Relaxed crystal structures

ScTa6Ge (F4132), relaxed in r2SCAN:
{"group": "F4_132", "cell": {"a": 10.47}, "sites": [["Sc", "8a", 0, 0, 0], ["Ta", "48g", 0.125, 0.4935, 0.7565], ["Ge", "8b", 0.5, 0.5, 0.5]]}

ScTa6Ge (P4/nmm), relaxed in r2SCAN:
{"group": "P4/nmm", "origin": 2, "cell": {"a": 3.355, "c": 26.013}, "sites": [["Sc", "2c", 0.25, 0.25, 0.0435], ["Ge", "2c", 0.25, 0.25, 0.8919], ["Ta", "2c", 0.25, 0.25, 0.1596], ["Ta", "2c", 0.25, 0.25, 0.7802], ["Ta", "2c", 0.25, 0.25, 0.2814], ["Ta", "2c", 0.25, 0.25, 0.6558], ["Ta", "2c", 0.25, 0.25, 0.4061], ["Ta", "2c", 0.25, 0.25, 0.5314]]}

ScTa6Ge (Cmcm), relaxed in r2SCAN:
{"group": "Cmcm", "cell": {"a": 3.427, "b": 38.226, "c": 4.494}, "sites": [["Ta", "4c", 0, 0.0303, 0.25], ["Ta", "4c", 0, 0.4692, 0.25], ["Ta", "4c", 0, 0.5912, 0.25], ["Ta", "4c", 0, 0.9072, 0.25], ["Ta", "4c", 0, 0.1507, 0.25], ["Ta", "4c", 0, 0.3456, 0.25], ["Ge", "4c", 0, 0.7055, 0.25], ["Sc", "4c", 0, 0.7795, 0.25]]}

ScTa6Ge (P-1), relaxed in r2SCAN:
{"group": "P-1", "cell": {"a": 5.659, "b": 5.495, "c": 19.326, "alpha": 94.79, "beta": 88.86, "gamma": 98.67}, "sites": [["Sc", "2i", 0.5273, 0.7691, 0.0596], ["Sc", "2i", 0.9673, 0.2586, 0.0589], ["Ge", "2i", 1.0277, 0.7668, 0.0907], ["Ge", "2i", 0.4667, 0.2861, 0.0827], ["Ta", "2i", 0.9346, 0.0467, 0.2036], ["Ta", "2i", 0.4397, 0.0396, 0.1961], ["Ta", "2i", 0.2112, 0.5346, 0.1928], ["Ta", "2i", 0.7099, 0.5382, 0.1943], ["Ta", "2i", 0.0686, 0.822, 0.3184], ["Ta", "2i", 0.5679, 0.8216, 0.3158], ["Ta", "2i", 0.3175, 0.3196, 0.3163], ["Ta", "2i", 0.8185, 0.3276, 0.3192], ["Ta", "2i", 0.9393, 0.1082, 0.4391], ["Ta", "2i", 0.4388, 0.1061, 0.4383], ["Ta", "2i", 0.1905, 0.6081, 0.4383], ["Ta", "2i", 0.6892, 0.607, 0.4384]]}

ScTa6Ge (Cmcm), relaxed in r2SCAN:
{"group": "Cmcm", "cell": {"a": 4.513, "b": 190.597, "c": 3.421}, "sites": [["Ta", "4c", 0, 0.0061, 0.25], ["Ta", "4c", 0, 0.4939, 0.25], ["Ta", "4c", 0, 0.5184, 0.25], ["Ta", "4c", 0, 0.9816, 0.25], ["Ta", "4c", 0, 0.0307, 0.25], ["Ta", "4c", 0, 0.4693, 0.25], ["Ta", "4c", 0, 0.5429, 0.25], ["Ta", "4c", 0, 0.9571, 0.25], ["Ta", "4c", 0, 0.0552, 0.25], ["Ta", "4c", 0, 0.4448, 0.25], ["Ta", "4c", 0, 0.5674, 0.25], ["Ta", "4c", 0, 0.9326, 0.25], ["Ta", "4c", 0, 0.0797, 0.25], ["Ta", "4c", 0, 0.4203, 0.25], ["Ta", "4c", 0, 0.5919, 0.25], ["Ta", "4c", 0, 0.908, 0.25], ["Ta", "4c", 0, 0.1043, 0.25], ["Ta", "4c", 0, 0.3958, 0.25], ["Ta", "4c", 0, 0.6165, 0.25], ["Ta", "4c", 0, 0.8835, 0.25], ["Ta", "4c", 0, 0.1287, 0.25], ["Ta", "4c", 0, 0.3712, 0.25], ["Ta", "4c", 0, 0.641, 0.25], ["Ta", "4c", 0, 0.859, 0.25], ["Ta", "4c", 0, 0.1533, 0.25], ["Ta", "4c", 0, 0.3468, 0.25], ["Ta", "4c", 0, 0.6654, 0.25], ["Ta", "4c", 0, 0.8343, 0.25], ["Ta", "4c", 0, 0.1781, 0.25], ["Ta", "4c", 0, 0.3227, 0.25], ["Ge", "4c", 0, 0.6884, 0.25], ["Sc", "4c", 0, 0.8088, 0.25], ["Sc", "4c", 0, 0.7032, 0.25], ["Ge", "4c", 0, 0.7944, 0.25], ["Ge", "4c", 0, 0.2154, 0.25], ["Sc", "4c", 0, 0.2825, 0.25], ["Sc", "4c", 0, 0.2297, 0.25], ["Ge", "4c", 0, 0.2681, 0.25], ["Ge", "4c", 0, 0.7417, 0.25], ["Sc", "4c", 0, 0.7561, 0.25]]}

ScTa6Ge (Pmmm), relaxed in r2SCAN:
{"group": "Pmmm", "cell": {"a": 3.458, "b": 4.491, "c": 9.281}, "sites": [["Ge", "1a", 0, 0, 0], ["Sc", "1f", 0.5, 0.5, 0], ["Ta", "2s", 0.5, 0, 0.2431], ["Ta", "2r", 0, 0.5, 0.2565], ["Ta", "1c", 0, 0, 0.5], ["Ta", "1h", 0.5, 0.5, 0.5]]}

ScTa6Ge (Pmmn), relaxed in r2SCAN:
{"group": "Pmmn", "origin": 2, "cell": {"a": 3.434, "b": 4.476, "c": 38.248}, "sites": [["Ta", "2a", 0.25, 0.25, 0.0032], ["Ge", "2b", 0.25, 0.75, 0.0511], ["Sc", "2b", 0.25, 0.75, 0.9323], ["Sc", "2b", 0.25, 0.75, 0.1262], ["Ge", "2b", 0.25, 0.75, 0.8586], ["Ta", "2a", 0.25, 0.25, 0.196], ["Ta", "2a", 0.25, 0.25, 0.8078], ["Ta", "2b", 0.25, 0.75, 0.254], ["Ta", "2b", 0.25, 0.75, 0.7443], ["Ta", "2a", 0.25, 0.25, 0.3166], ["Ta", "2a", 0.25, 0.25, 0.6839], ["Ta", "2b", 0.25, 0.75, 0.3775], ["Ta", "2b", 0.25, 0.75, 0.6226], ["Ta", "2a", 0.25, 0.25, 0.4387], ["Ta", "2a", 0.25, 0.25, 0.5611], ["Ta", "2b", 0.25, 0.75, 0.5001]]}

ScTa6Ge (Pm), relaxed in r2SCAN:
{"group": "Pm", "cell": {"a": 5.648, "b": 38.431, "c": 5.5, "beta": 98.69}, "sites": [["Ta", "1a", 0.25, 0, 0], ["Ta", "1a", 0.7505, 0, 0.0019], ["Ta", "1a", 0.2512, 0, 0.5006], ["Ta", "1a", 0.7517, 0, 0.5023], ["Ge", "2c", 0.5019, 0.0521, 0.7505], ["Ge", "2c", 0.9995, 0.0522, 0.2522], ["Sc", "2c", 0.0028, 0.0675, 0.7525], ["Sc", "2c", 0.499, 0.0669, 0.2504], ["Sc", "2c", 0.5298, 0.1263, 0.7558], ["Sc", "2c", 0.974, 0.1267, 0.2425], ["Ge", "2c", 0.0325, 0.1422, 0.7435], ["Ge", "2c", 0.4744, 0.1379, 0.2654], ["Ta", "2c", 0.9412, 0.1988, 0.9912], ["Ta", "2c", 0.4458, 0.1948, 0.9873], ["Ta", "2c", 0.2185, 0.1933, 0.4828], ["Ta", "2c", 0.7167, 0.1942, 0.486], ["Ta", "2c", 0.0788, 0.2562, 0.7336], ["Ta", "2c", 0.5775, 0.255, 0.7344], ["Ta", "2c", 0.3273, 0.2551, 0.2321], ["Ta", "2c", 0.8285, 0.2567, 0.2395], ["Ta", "2c", 0.9529, 0.3169, 0.9854], ["Ta", "2c", 0.4516, 0.3165, 0.9835], ["Ta", "2c", 0.2036, 0.3165, 0.4851], ["Ta", "2c", 0.7025, 0.3165, 0.4844], ["Ta", "2c", 0.0776, 0.378, 0.7352], ["Ta", "2c", 0.577, 0.3779, 0.7342], ["Ta", "2c", 0.3277, 0.3779, 0.2348], ["Ta", "2c", 0.8273, 0.3778, 0.2341], ["Ta", "2c", 0.9526, 0.4389, 0.9847], ["Ta", "2c", 0.4524, 0.439, 0.985], ["Ta", "2c", 0.2029, 0.439, 0.4848], ["Ta", "2c", 0.7028, 0.4389, 0.4847], ["Ta", "1b", 0.0777, 0.5, 0.7346], ["Ta", "1b", 0.5776, 0.5, 0.7349], ["Ta", "1b", 0.3278, 0.5, 0.2348], ["Ta", "1b", 0.8277, 0.5, 0.2349]]}

ScTa6Ge (Pmma), relaxed in r2SCAN:
{"group": "Pmma", "cell": {"a": 4.489, "b": 3.431, "c": 38.217}, "sites": [["Ta", "2e", 0.25, 0, 0.0276], ["Ta", "2f", 0.25, 0.5, 0.9676], ["Ge", "2f", 0.25, 0.5, 0.0828], ["Sc", "2e", 0.25, 0, 0.902], ["Sc", "2f", 0.25, 0.5, 0.1571], ["Ge", "2e", 0.25, 0, 0.828], ["Ta", "2e", 0.25, 0, 0.223], ["Ta", "2f", 0.25, 0.5, 0.7733], ["Ta", "2f", 0.25, 0.5, 0.2847], ["Ta", "2e", 0.25, 0, 0.7135], ["Ta", "2e", 0.25, 0, 0.3466], ["Ta", "2f", 0.25, 0.5, 0.6526], ["Ta", "2f", 0.25, 0.5, 0.4082], ["Ta", "2e", 0.25, 0, 0.5919], ["Ta", "2e", 0.25, 0, 0.4698], ["Ta", "2f", 0.25, 0.5, 0.5309]]}

ScTa6Ge (P-1), relaxed in r2SCAN:
{"group": "P-1", "cell": {"a": 5.648, "b": 5.521, "c": 38.377, "alpha": 89.95, "beta": 91.77, "gamma": 99.16}, "sites": [["Ta", "2i", 0.8814, 0.126, 0.0288], ["Ta", "2i", 0.3811, 0.6261, 0.0289], ["Ta", "2i", 0.3821, 0.1262, 0.0317], ["Ta", "2i", 0.8815, 0.6259, 0.0317], ["Ge", "2i", 0.6439, 0.8775, 0.0822], ["Ge", "2i", 0.1409, 0.3778, 0.0822], ["Sc", "2i", 0.1488, 0.8776, 0.0981], ["Sc", "2i", 0.6429, 0.379, 0.0975], ["Sc", "2i", 0.6887, 0.8836, 0.1565], ["Sc", "2i", 0.1313, 0.3732, 0.1569], ["Ge", "2i", 0.1958, 0.8737, 0.1725], ["Ge", "2i", 0.6339, 0.3944, 0.1685], ["Ta", "2i", 0.1184, 0.1232, 0.2291], ["Ta", "2i", 0.6227, 0.1181, 0.2253], ["Ta", "2i", 0.393, 0.6144, 0.2237], ["Ta", "2i", 0.8917, 0.6172, 0.2247], ["Ta", "2i", 0.2677, 0.8674, 0.2867], ["Ta", "2i", 0.7662, 0.868, 0.2855], ["Ta", "2i", 0.5165, 0.3659, 0.2857], ["Ta", "2i", 0.0179, 0.373, 0.2871], ["Ta", "2i", 0.1549, 0.121, 0.3475], ["Ta", "2i", 0.6536, 0.119, 0.3469], ["Ta", "2i", 0.4055, 0.6201, 0.347], ["Ta", "2i", 0.9045, 0.6202, 0.347], ["Ta", "2i", 0.2929, 0.8725, 0.4085], ["Ta", "2i", 0.7922, 0.8717, 0.4084], ["Ta", "2i", 0.5429, 0.3722, 0.4084], ["Ta", "2i", 0.0425, 0.3715, 0.4084], ["Ta", "2i", 0.1809, 0.1239, 0.4694], ["Ta", "2i", 0.6809, 0.1243, 0.4695], ["Ta", "2i", 0.4313, 0.6241, 0.4694], ["Ta", "2i", 0.9309, 0.6239, 0.4694]]}
